Relaxed structures from a DFT study of these cases:
- Co (P63/mmc)
- pseudomorphic Co on Pd(111)

They can include metastable forms and reference structures, such as a clean host or a free molecule. Learned potentials proposed many of the starting structures, and made any amorphous part.

Whole layers (CoPd8, net moment 5.5 μB), relaxed in r2SCAN+rVV10 with the first 2 atoms held:
9
Lattice="2.7509 0 0 1.3755 2.3824 0 0 0 37.7" pbc="T T F"
Pd 1.375 0.794 2
Pd 2.751 1.588 4.246
Pd 2.75 0.001 6.486
Pd 1.374 0.796 8.735
Pd 2.748 1.591 10.985
Pd 2.747 0.004 13.238
Pd 1.373 0.794 15.498
Pd 2.761 1.579 17.787
Co 0.008 0.008 19.786

Whole layers (CoPd8, net moment 5.4 μB), relaxed in r2SCAN+rVV10 with the first 2 atoms held:
9
Lattice="2.7509 0 0 1.3755 2.3824 0 0 0 37.7" pbc="T T F"
Pd 1.375 0.794 2
Pd 2.751 1.588 4.246
Pd 1.376 2.382 6.487
Pd 1.376 0.793 8.736
Pd 2.752 1.587 10.987
Pd 2.75 0.001 13.239
Pd 1.368 0.797 15.498
Pd 2.729 1.592 17.788
Co 1.354 0.76 19.798

Whole layers (CoPd8, net moment 2.6 μB), relaxed in PBEsol with the first 2 atoms held:
9
Lattice="2.7403 0 0 1.3701 2.3732 0 0 0 37.5545" pbc="T T F"
Pd 1.37 0.791 1.992
Pd 2.74 1.582 4.23
Pd 0 0 6.459
Pd 1.37 0.791 8.693
Pd 2.74 1.582 10.929
Pd 0 0 13.171
Pd 1.37 0.791 15.421
Pd 2.741 1.581 17.691
Co 1.37 2.372 19.655

Whole layers (CoPd8, net moment 2.9 μB), relaxed in rev-vdW-DF2 with the first 2 atoms held:
9
Lattice="2.769 0 0 1.3845 2.3981 0 0 0 37.9481" pbc="T T F"
Pd 1.385 0.799 2.013
Pd 2.769 1.599 4.274
Pd 0 0 6.527
Pd 1.384 0.799 8.785
Pd 2.769 1.599 11.044
Pd 0 0 13.31
Pd 1.385 0.799 15.585
Pd 2.769 1.598 17.879
Co 1.385 2.397 19.862

Whole layers (CoPd8, net moment 4.6 μB), relaxed in RPBE with the first 2 atoms held:
9
Lattice="2.8144 0 0 1.4072 2.4373 0 0 0 38.5694" pbc="T T F"
Pd 1.407 0.812 2.046
Pd 2.814 1.625 4.344
Pd 0 0 6.633
Pd 1.408 0.813 8.93
Pd 2.816 1.625 11.229
Pd 0.002 0 13.534
Pd 1.409 0.812 15.847
Pd 2.818 1.624 18.183
Co 1.411 2.436 20.186

Whole layers (Co2Pd8, net moment 7.3 μB), relaxed in r2SCAN+rVV10 with the first 2 atoms held:
10
Lattice="2.7509 0 0 1.3755 2.3824 0 0 0 37.7" pbc="T T F"
Pd 1.375 0.794 2
Pd 2.751 1.588 4.246
Pd 1.375 2.381 6.486
Pd 1.374 0.792 8.735
Pd 2.749 1.585 10.985
Pd 1.373 2.378 13.238
Pd 1.372 0.789 15.5
Pd 2.747 1.593 17.78
Co 2.747 0.022 19.829
Co 1.371 0.826 21.558

Whole layers (Co2Pd8, net moment 7.3 μB), relaxed in r2SCAN+rVV10 with the first 2 atoms held:
10
Lattice="2.7509 0 0 1.3755 2.3824 0 0 0 37.7" pbc="T T F"
Pd 1.375 0.794 2
Pd 2.751 1.588 4.246
Pd 0 0 6.486
Pd 1.375 0.794 8.735
Pd 2.75 1.588 10.985
Pd 4.125 2.382 13.237
Pd 1.374 0.794 15.501
Pd 2.749 1.588 17.788
Co 4.125 2.382 19.834
Co 2.749 1.588 21.576

Whole layers (Co2Pd8, net moment 4.5 μB), relaxed in PBEsol with the first 2 atoms held:
10
Lattice="2.7403 0 0 1.3701 2.3732 0 0 0 37.5545" pbc="T T F"
Pd 1.37 0.791 1.992
Pd 2.74 1.582 4.23
Pd 0 0 6.459
Pd 1.371 0.791 8.692
Pd 2.741 1.582 10.926
Pd 0.001 0 13.166
Pd 1.371 0.791 15.414
Pd 2.741 1.583 17.683
Co 0.001 0 19.716
Co 2.741 1.582 21.463

Whole layers (Co2Pd8, net moment 5 μB), relaxed in rev-vdW-DF2 with the first 2 atoms held:
10
Lattice="2.769 0 0 1.3845 2.3981 0 0 0 37.9481" pbc="T T F"
Pd 1.385 0.799 2.013
Pd 2.769 1.599 4.274
Pd 0 0 6.527
Pd 1.385 0.799 8.784
Pd 2.769 1.599 11.042
Pd 0 0 13.306
Pd 1.385 0.799 15.578
Pd 2.769 1.599 17.871
Co 0 0 19.918
Co 2.769 1.599 21.674

Whole layers (Co2Pd8, net moment 6.3 μB), relaxed in RPBE with the first 2 atoms held:
10
Lattice="2.8144 0 0 1.4072 2.4373 0 0 0 38.5694" pbc="T T F"
Pd 1.407 0.812 2.046
Pd 2.814 1.625 4.344
Pd 0 0 6.633
Pd 1.407 0.812 8.931
Pd 2.814 1.625 11.229
Pd 0 0 13.531
Pd 1.407 0.812 15.843
Pd 2.814 1.625 18.18
Co 0 0 20.261
Co 2.814 1.625 22.039

Whole layers (Co3Pd8, net moment 9.3 μB), relaxed in r2SCAN+rVV10 with the first 2 atoms held:
11
Lattice="2.7509 0 0 1.3755 2.3824 0 0 0 37.7" pbc="T T F"
Pd 1.375 0.794 2
Pd 2.751 1.588 4.246
Pd 0.001 0 6.487
Pd 1.377 0.795 8.736
Pd 2.752 1.589 10.985
Pd 0.001 0.001 13.237
Pd 1.376 0.796 15.499
Pd 2.756 1.588 17.79
Co 0.005 0 19.832
Co 2.737 1.599 21.649
Co 1.382 2.381 23.417

Whole layers (Co3Pd8, net moment 9.5 μB), relaxed in r2SCAN+rVV10 with the first 2 atoms held:
11
Lattice="2.7509 0 0 1.3755 2.3824 0 0 0 37.7" pbc="T T F"
Pd 1.375 0.794 2
Pd 2.751 1.588 4.246
Pd 0 0 6.487
Pd 1.375 0.794 8.736
Pd 2.75 1.589 10.986
Pd 2.749 0.001 13.239
Pd 1.373 0.795 15.501
Pd 2.748 1.589 17.791
Co 2.748 0.001 19.827
Co 2.748 1.59 21.656
Co 1.373 0.796 23.395

Whole layers (Co3Pd8, net moment 6.1 μB), relaxed in PBEsol with the first 2 atoms held:
11
Lattice="2.7403 0 0 1.3701 2.3732 0 0 0 37.5545" pbc="T T F"
Pd 1.37 0.791 1.992
Pd 2.74 1.582 4.23
Pd 0 0 6.46
Pd 1.37 0.791 8.694
Pd 2.74 1.582 10.929
Pd 0 0 13.17
Pd 1.37 0.791 15.418
Pd 2.741 1.582 17.687
Co 0.001 0 19.713
Co 2.739 1.583 21.538
Co 0 0 23.296

Whole layers (Co3Pd8, net moment 6.5 μB), relaxed in rev-vdW-DF2 with the first 2 atoms held:
11
Lattice="2.769 0 0 1.3845 2.3981 0 0 0 37.9481" pbc="T T F"
Pd 1.385 0.799 2.013
Pd 2.769 1.599 4.274
Pd 0 0 6.527
Pd 1.385 0.799 8.785
Pd 2.769 1.599 11.044
Pd 0 0 13.309
Pd 1.385 0.799 15.581
Pd 2.769 1.599 17.876
Co 1.385 2.398 19.918
Co 2.769 1.599 21.75
Co 1.386 2.397 23.52

Whole layers (Co3Pd8, net moment 8.2 μB), relaxed in RPBE with the first 2 atoms held:
11
Lattice="2.8144 0 0 1.4072 2.4373 0 0 0 38.5694" pbc="T T F"
Pd 1.407 0.812 2.046
Pd 2.814 1.625 4.344
Pd 0 0 6.633
Pd 1.407 0.812 8.93
Pd 2.814 1.625 11.228
Pd 2.814 0 13.531
Pd 1.406 0.812 15.842
Pd 2.814 1.624 18.181
Co 1.407 2.436 20.256
Co 2.814 1.624 22.119
Co 1.408 2.436 23.911

Whole layers (CoPd8, net moment 5.5 μB), relaxed in r2SCAN+rVV10 with the first 2 atoms held:
9
Lattice="2.7509 0 0 1.3755 2.3824 0 0 0 37.7" pbc="T T F"
Pd 1.375 0.794 2
Pd 2.751 1.588 4.246
Pd 4.125 2.381 6.485
Pd 1.371 0.792 8.734
Pd 2.747 1.586 10.984
Pd 4.121 2.379 13.25
Pd 1.379 0.796 15.542
Co 2.756 1.591 17.578
Pd 0.008 0.004 19.602

Whole layers (CoPd8, net moment 5.5 μB), relaxed in r2SCAN+rVV10 with the first 2 atoms held:
9
Lattice="2.7509 0 0 1.3755 2.3824 0 0 0 37.7" pbc="T T F"
Pd 1.375 0.794 2
Pd 2.751 1.588 4.246
Pd 4.126 2.382 6.485
Pd 1.372 0.792 8.733
Pd 2.748 1.587 10.983
Pd 2.751 0.001 13.248
Pd 1.389 0.802 15.54
Co 2.759 1.593 17.573
Pd 1.366 0.789 19.599

Whole layers (CoPd8, net moment 3.1 μB), relaxed in PBEsol with the first 2 atoms held:
9
Lattice="2.7403 0 0 1.3701 2.3732 0 0 0 37.5545" pbc="T T F"
Pd 1.37 0.791 1.992
Pd 2.74 1.582 4.23
Pd 0 0 6.459
Pd 1.37 0.791 8.693
Pd 2.74 1.582 10.933
Pd 0 0 13.184
Pd 1.37 0.791 15.453
Co 2.74 1.582 17.468
Pd 1.37 2.373 19.485

Whole layers (CoPd8, net moment 3.4 μB), relaxed in rev-vdW-DF2 with the first 2 atoms held:
9
Lattice="2.769 0 0 1.3845 2.3981 0 0 0 37.9481" pbc="T T F"
Pd 1.385 0.799 2.013
Pd 2.769 1.599 4.274
Pd 0 0 6.526
Pd 1.385 0.799 8.784
Pd 2.769 1.599 11.047
Pd 0 0 13.323
Pd 1.384 0.799 15.616
Co 2.769 1.598 17.648
Pd 1.384 2.398 19.682

Whole layers (CoPd8, net moment 4.7 μB), relaxed in RPBE with the first 2 atoms held:
9
Lattice="2.8144 0 0 1.4072 2.4373 0 0 0 38.5694" pbc="T T F"
Pd 1.407 0.812 2.046
Pd 2.814 1.625 4.344
Pd 0 0 6.632
Pd 1.407 0.813 8.929
Pd 2.815 1.625 11.23
Pd 0 0 13.545
Pd 1.407 0.812 15.883
Co 2.814 1.625 17.95
Pd 1.407 2.437 20.013
